Relaxed surfaces of MnLi2N2 (Ibam)

Miller indices refer to the conventional cell with roughly a = 4.8 Å, b = 9.2 Å, c = 4.8 Å. A slab's termination, or an adsorbate's site, needn't be the most stable one. Unless it was free, the lattice is the bulk crystal's, which may come from another functional.

A (010) slab (24 Li, 12 Mn and 24 N atoms), relaxed in r2SCAN:
60
Lattice="4.8936 0 0 0 9.777 0 0 0 25.8455" pbc="T T F"
Li 3.67 4.884 7.053
Li 1.226 9.773 7.053
N 0.121 1.428 7.755
N 2.566 3.45 7.755
N 4.775 6.316 7.755
N 2.33 8.339 7.755
Li 1.223 4.883 8.191
Li 3.673 9.771 8.191
Mn 1.372 2.395 8.613
Mn 3.819 2.484 8.612
Mn 3.524 7.283 8.613
Mn 1.077 7.372 8.612
N 2.626 1.482 9.612
N 0.178 3.398 9.611
N 2.27 6.37 9.612
N 4.718 8.286 9.611
Li 3.668 4.882 10.126
Li 1.228 9.77 10.126
Li 1.222 4.885 10.529
Li 3.674 9.773 10.529
Li 1.292 2.411 11.234
Li 3.739 2.468 11.233
Li 3.604 7.299 11.234
Li 1.157 7.356 11.233
N 4.89 0.91 11.905
N 2.444 3.97 11.902
N 0.006 5.799 11.905
N 2.452 8.859 11.902
Mn 1.225 4.882 12.947
Mn 3.672 4.883 12.86
Mn 1.224 9.772 12.86
Mn 3.671 9.771 12.947
N 2.444 0.907 13.905
N 4.89 3.968 13.902
N 2.452 5.795 13.905
N 0.006 8.856 13.902
Li 3.738 2.41 14.573
Li 1.292 2.466 14.574
Li 1.158 7.298 14.573
Li 3.604 7.355 14.574
Li 3.674 4.881 15.278
Li 1.222 9.77 15.278
Li 1.228 4.884 15.679
Li 3.668 9.773 15.679
N 0.178 1.481 16.196
N 2.625 3.397 16.195
N 4.718 6.37 16.196
N 2.271 8.286 16.195
Mn 3.819 2.395 17.194
Mn 1.372 2.484 17.194
Mn 1.077 7.283 17.194
Mn 3.524 7.372 17.194
Li 3.67 4.883 17.616
Li 1.226 9.772 17.616
N 2.567 1.428 18.052
N 0.12 3.451 18.052
N 2.329 6.317 18.052
N 4.776 8.339 18.052
Li 1.223 4.885 18.753
Li 3.673 9.773 18.753
